Relaxed structures from a DFT study of F on O's site in HfO2 (P21/c); at a 3-fold site of O

They can include metastable forms, forms that only their symmetry keeps from distorting, and reference structures, such as a clean host or a free molecule. Many lattices were held, and may come from another functional. Learned potentials proposed many of the starting structures, and made any amorphous part.

A supercell with the defect (1 F, 32 Hf and 63 O atoms, charge -1), relaxed in r2SCAN:
96
Lattice="1.7293 0 -10.4475 9.3624 0 5.2101 -5.1136 -10.3633 0.0068" pbc="T T T"
F -1.294 -8.611 -9.585
Hf 0.389 -2.4 -9.372
Hf -2.553 -10.22 -8.88
O 4.353 -0.805 -8.692
O -0.87 -6.131 -8.546
O 1.074 -8.989 -7.941
O 1.001 -3.82 -7.915
O 1.587 -6.481 -7.69
O 1.565 -1.322 -7.733
O -1.739 -9.467 -7.056
O 3.345 -4.311 -7.029
Hf 5.054 -5.389 -6.776
Hf 5.1 -0.188 -6.767
Hf -0.043 -5.404 -6.744
Hf 2.18 -7.995 -6.318
Hf 2.19 -2.819 -6.303
Hf 7.288 -2.818 -6.323
O 3.914 -1.705 -6.054
O -1.222 -6.891 -5.978
O 3.93 -6.922 -6.04
O 5.717 -3.927 -5.35
O 0.61 -9.105 -5.328
O 5.827 -9.105 -5.319
O 0.616 -3.934 -5.318
O 6.255 -6.453 -5.129
O 1.107 -6.443 -5.12
O 1.114 -1.262 -5.109
O 6.228 -1.258 -5.123
O -2.182 -8.65 -4.398
O 2.943 -8.645 -4.422
O 8.036 -3.474 -4.425
O 2.93 -3.445 -4.417
Hf -0.464 -7.54 -4.115
Hf 4.658 -7.547 -4.146
Hf -0.454 -2.379 -4.124
Hf 4.658 -2.371 -4.147
Hf -3.358 -10.151 -3.686
Hf 1.763 -10.153 -3.708
Hf 1.747 -4.974 -3.699
Hf 6.866 -4.983 -3.687
O -1.656 -6.072 -3.371
O 3.489 -6.037 -3.449
O 3.481 -0.86 -3.422
O 8.607 -0.872 -3.439
O 0.189 -9.04 -2.728
O 5.292 -9.038 -2.732
O 0.193 -3.846 -2.716
O 5.29 -3.844 -2.726
O 0.688 -6.513 -2.535
O 5.766 -6.529 -2.502
O 0.679 -1.327 -2.495
O 5.795 -1.337 -2.511
O -2.631 -9.502 -1.756
O 2.511 -9.536 -1.822
O 2.514 -4.332 -1.814
O 7.59 -4.321 -1.786
Hf 4.226 -5.403 -1.527
Hf 4.228 -0.208 -1.52
Hf 9.327 -0.222 -1.529
Hf -0.873 -5.398 -1.444
Hf 1.325 -8.009 -1.116
Hf 6.436 -7.984 -1.083
Hf 1.339 -2.825 -1.099
Hf 6.426 -2.806 -1.091
O 3.115 -6.971 -0.861
O -2.06 -6.957 -0.786
O 3.064 -1.73 -0.823
O 8.168 -1.74 -0.82
O -0.248 -9.114 -0.103
O 4.885 -9.122 -0.12
O 4.862 -3.92 -0.108
O -0.234 -3.836 -0.125
O 0.505 -6.478 0.015
O 5.377 -6.434 0.111
O 5.364 -1.254 0.107
O 0.228 -1.248 0.111
O 2.084 -8.666 0.788
O 7.18 -3.451 0.812
O 2.053 -3.428 0.811
Hf -1.172 -7.37 1.042
Hf 3.769 -7.54 1.058
Hf 3.776 -2.379 1.073
Hf 0.883 -10.131 1.524
Hf 0.812 -4.977 1.493
Hf 6.024 -4.962 1.529
O 2.604 -6.053 1.794
O 7.735 -0.864 1.795
O 4.438 -9.013 2.487
O 4.436 -3.845 2.494
O 4.927 -6.507 2.703
O 4.91 -1.332 2.712
O 1.662 -9.488 3.418
O 6.745 -4.319 3.432
Hf 8.475 -0.221 3.686
Hf 5.546 -7.939 4.062
O 7.278 -1.718 4.397

A supercell with the defect (1 F, 32 Hf and 63 O atoms, charge -1), relaxed in HSE06:
96
Lattice="1.7293 0 -10.4475 9.3624 0 5.2101 -5.1136 -10.3633 0.0068" pbc="T T T"
F -1.292 -8.63 -9.606
Hf 0.385 -2.401 -9.374
Hf -2.555 -10.22 -8.877
O 4.339 -0.824 -8.672
O -0.905 -6.165 -8.51
O 1.096 -8.991 -7.942
O 1.002 -3.812 -7.916
O 1.575 -6.477 -7.682
O 1.56 -1.314 -7.725
O -1.731 -9.45 -7.068
O 3.348 -4.294 -7.053
Hf 5.038 -5.386 -6.785
Hf 5.094 -0.187 -6.769
Hf -0.049 -5.404 -6.747
Hf 2.183 -7.995 -6.32
Hf 2.194 -2.823 -6.303
Hf 7.287 -2.819 -6.322
O 3.918 -6.903 -6.024
O 3.902 -1.69 -6.037
O -1.238 -6.865 -5.95
O 5.722 -3.926 -5.359
O 0.628 -9.107 -5.339
O 5.83 -9.103 -5.329
O 0.626 -3.934 -5.323
O 6.237 -6.456 -5.119
O 1.096 -6.446 -5.115
O 1.101 -1.265 -5.099
O 6.214 -1.26 -5.114
O -2.169 -8.667 -4.415
O 2.956 -8.666 -4.443
O 2.939 -3.463 -4.435
O 8.041 -3.489 -4.439
Hf -0.471 -7.531 -4.108
Hf 4.65 -7.545 -4.145
Hf -0.458 -2.378 -4.12
Hf 4.651 -2.372 -4.148
Hf -3.351 -10.15 -3.686
Hf 1.768 -10.155 -3.709
Hf 1.744 -4.975 -3.696
Hf 6.872 -4.984 -3.688
O 3.478 -6.051 -3.435
O 3.472 -0.876 -3.407
O 8.597 -0.893 -3.421
O -1.671 -6.093 -3.342
O 0.202 -9.041 -2.739
O 5.303 -9.037 -2.74
O 0.212 -3.838 -2.72
O 5.305 -3.846 -2.736
O 0.681 -6.51 -2.53
O 5.757 -6.526 -2.494
O 0.67 -1.319 -2.488
O 5.785 -1.335 -2.502
O -2.624 -9.491 -1.773
O 2.529 -9.522 -1.847
O 2.526 -4.316 -1.829
O 7.603 -4.297 -1.806
Hf 4.225 -5.404 -1.528
Hf 4.228 -0.205 -1.52
Hf 9.324 -0.224 -1.528
Hf -0.879 -5.396 -1.408
Hf 1.335 -8.01 -1.123
Hf 6.442 -7.983 -1.08
Hf 1.352 -2.82 -1.1
Hf 6.43 -2.804 -1.087
O 3.117 -6.961 -0.855
O -2.071 -6.961 -0.788
O 3.058 -1.708 -0.805
O 8.154 -1.719 -0.797
O -0.226 -9.112 -0.117
O 4.901 -9.124 -0.128
O 4.877 -3.919 -0.119
O -0.211 -3.818 -0.137
O 0.536 -6.502 0.013
O 5.365 -6.431 0.123
O 5.355 -1.256 0.116
O 0.215 -1.243 0.119
O 2.109 -8.697 0.762
O 7.194 -3.473 0.796
O 2.067 -3.446 0.788
Hf -1.178 -7.331 1.028
Hf 3.763 -7.54 1.056
Hf 3.77 -2.381 1.073
Hf 0.886 -10.125 1.522
Hf 0.788 -4.986 1.477
Hf 6.035 -4.965 1.538
O 2.595 -6.071 1.803
O 7.719 -0.888 1.82
O 4.45 -9.011 2.479
O 4.449 -3.847 2.486
O 4.911 -6.507 2.716
O 4.897 -1.33 2.722
O 1.676 -9.467 3.399
O 6.754 -4.304 3.427
Hf 8.468 -0.224 3.687
Hf 5.544 -7.942 4.059
O 7.263 -1.701 4.417

A supercell with the defect (1 F, 32 Hf and 63 O atoms, charge -1), relaxed in PBEsol:
96
Lattice="1.7293 0 -10.4475 9.3624 0 5.2101 -5.1136 -10.3633 0.0068" pbc="T T T"
F -1.265 -8.635 -9.581
Hf 0.388 -2.381 -9.368
Hf -2.575 -10.232 -8.866
O 4.353 -0.81 -8.681
O -0.758 -6.071 -8.639
O 1.073 -8.999 -7.946
O 1.055 -3.837 -7.936
O 1.595 -6.495 -7.729
O 1.563 -1.34 -7.729
O -1.746 -9.488 -7.053
O 3.368 -4.322 -7.014
Hf 5.093 -0.221 -6.758
Hf -0.019 -5.409 -6.742
Hf 5.092 -5.4 -6.747
Hf 2.195 -7.998 -6.294
Hf 2.18 -2.822 -6.289
Hf 7.288 -2.811 -6.328
O -1.195 -6.919 -6.034
O 3.949 -6.941 -6.05
O 3.903 -1.721 -6.045
O 0.616 -9.113 -5.335
O 5.868 -9.107 -5.32
O 0.602 -3.928 -5.32
O 5.731 -3.927 -5.343
O 6.295 -6.469 -5.138
O 1.132 -6.439 -5.122
O 1.106 -1.256 -5.108
O 6.233 -1.26 -5.126
O -2.184 -8.63 -4.407
O 2.947 -8.636 -4.409
O 8.035 -3.46 -4.424
O 2.927 -3.442 -4.404
Hf -0.447 -7.551 -4.14
Hf 4.672 -7.539 -4.146
Hf -0.455 -2.367 -4.126
Hf 4.662 -2.363 -4.143
Hf -3.361 -10.136 -3.694
Hf 1.748 -10.138 -3.7
Hf 1.749 -4.958 -3.693
Hf 6.86 -4.972 -3.706
O -1.644 -6.049 -3.414
O 3.481 -6.037 -3.435
O 3.478 -0.851 -3.427
O 8.603 -0.852 -3.44
O 0.156 -9.036 -2.713
O 5.271 -9.029 -2.717
O 0.164 -3.852 -2.71
O 5.285 -3.851 -2.727
O 0.655 -6.515 -2.5
O 5.797 -6.529 -2.513
O 0.673 -1.324 -2.497
O 5.781 -1.345 -2.511
O -2.636 -9.507 -1.764
O 2.476 -9.535 -1.791
O 2.485 -4.345 -1.79
O 7.608 -4.341 -1.808
Hf -0.904 -5.403 -1.516
Hf 4.232 -5.399 -1.537
Hf 4.226 -0.215 -1.526
Hf 9.333 -0.222 -1.529
Hf 1.326 -8.001 -1.116
Hf 6.427 -7.998 -1.09
Hf 1.321 -2.813 -1.102
Hf 6.436 -2.817 -1.106
O -2.057 -6.94 -0.763
O 3.06 -6.933 -0.84
O 3.06 -1.742 -0.828
O 8.167 -1.746 -0.827
O -0.259 -9.086 -0.101
O 4.846 -9.102 -0.105
O -0.239 -3.927 -0.106
O 4.856 -3.91 -0.116
O 0.29 -6.434 0.108
O 5.353 -6.431 0.093
O 0.258 -1.287 0.103
O 5.364 -1.249 0.095
O 2.046 -8.609 0.81
O 2.058 -3.413 0.821
O 7.173 -3.436 0.804
Hf -1.196 -7.482 1.116
Hf 3.781 -7.545 1.067
Hf 3.797 -2.352 1.083
Hf 0.9 -10.142 1.519
Hf 0.907 -4.928 1.526
Hf 6.006 -4.947 1.497
O 2.633 -6.013 1.785
O 7.745 -0.842 1.791
O 4.416 -9.024 2.492
O 4.443 -3.839 2.491
O 4.93 -6.501 2.686
O 4.941 -1.315 2.703
O 1.64 -9.514 3.433
O 6.733 -4.336 3.412
Hf 8.479 -0.22 3.708
Hf 5.552 -7.944 4.04
O 7.301 -1.75 4.389

A supercell with the defect (1 F, 32 Hf and 63 O atoms, charge -1), relaxed in RPBE:
96
Lattice="1.7293 0 -10.4475 9.3624 0 5.2101 -5.1136 -10.3633 0.0068" pbc="T T T"
F -1.312 -8.573 -9.539
Hf 0.39 -2.398 -9.373
Hf -2.552 -10.225 -8.881
O 4.379 -0.768 -8.731
O -0.837 -6.092 -8.589
O 1.053 -8.984 -7.935
O 0.989 -3.822 -7.909
O 1.611 -6.487 -7.699
O 1.576 -1.335 -7.743
O -1.762 -9.508 -7.019
O 3.327 -4.346 -6.988
Hf 5.063 -5.394 -6.771
Hf 5.105 -0.19 -6.766
Hf -0.038 -5.407 -6.748
Hf 2.177 -7.998 -6.313
Hf 2.187 -2.819 -6.299
Hf 7.286 -2.818 -6.323
O 3.955 -6.961 -6.074
O 3.937 -1.741 -6.089
O -1.198 -6.933 -6.019
O 0.59 -9.108 -5.316
O 5.815 -9.109 -5.31
O 0.6 -3.939 -5.31
O 5.706 -3.933 -5.339
O 1.12 -6.439 -5.128
O 6.274 -6.447 -5.138
O 1.13 -1.257 -5.121
O 6.245 -1.254 -5.135
O -2.209 -8.612 -4.362
O 2.917 -8.607 -4.384
O 2.908 -3.409 -4.381
O 8.015 -3.438 -4.391
Hf -0.461 -7.542 -4.118
Hf 4.663 -7.548 -4.148
Hf -0.449 -2.378 -4.128
Hf 4.662 -2.369 -4.147
Hf 1.757 -10.152 -3.707
Hf -3.363 -10.15 -3.685
Hf 1.747 -4.974 -3.701
Hf 6.86 -4.981 -3.685
O 3.513 -6.002 -3.484
O 3.5 -0.826 -3.455
O 8.632 -0.829 -3.477
O -1.631 -6.031 -3.411
O 0.172 -9.036 -2.718
O 5.28 -9.037 -2.723
O 0.174 -3.846 -2.71
O 5.271 -3.84 -2.715
O 0.7 -6.518 -2.542
O 5.782 -6.537 -2.512
O 0.693 -1.334 -2.504
O 5.809 -1.341 -2.522
O 2.483 -9.574 -1.782
O 2.488 -4.369 -1.779
O -2.651 -9.53 -1.722
O 7.564 -4.363 -1.749
Hf -0.869 -5.398 -1.46
Hf 4.229 -5.405 -1.529
Hf 4.23 -0.208 -1.521
Hf 9.33 -0.222 -1.53
Hf 1.319 -8.01 -1.111
Hf 6.43 -7.989 -1.083
Hf 1.334 -2.826 -1.1
Hf 6.422 -2.808 -1.093
O 3.134 -7.006 -0.893
O 3.085 -1.768 -0.858
O 8.194 -1.781 -0.861
O -2.039 -6.972 -0.805
O -0.271 -9.116 -0.09
O 4.868 -9.126 -0.109
O -0.251 -3.851 -0.117
O 4.843 -3.924 -0.097
O 0.508 -6.45 0.009
O 5.392 -6.429 0.098
O 0.244 -1.249 0.099
O 5.377 -1.247 0.096
O 2.054 -8.623 0.827
O 2.028 -3.389 0.848
O 7.153 -3.409 0.846
Hf -1.156 -7.383 1.046
Hf 3.773 -7.537 1.056
Hf 3.781 -2.377 1.073
Hf 0.879 -10.134 1.526
Hf 0.821 -4.966 1.502
Hf 6.016 -4.958 1.524
O 2.627 -6.015 1.765
O 7.762 -0.823 1.755
O 4.421 -9.009 2.496
O 4.419 -3.84 2.503
O 4.947 -6.51 2.689
O 4.926 -1.336 2.7
O 1.636 -9.528 3.454
O 6.722 -4.354 3.462
Hf 8.48 -0.219 3.684
Hf 5.545 -7.938 4.063
O 7.302 -1.754 4.36
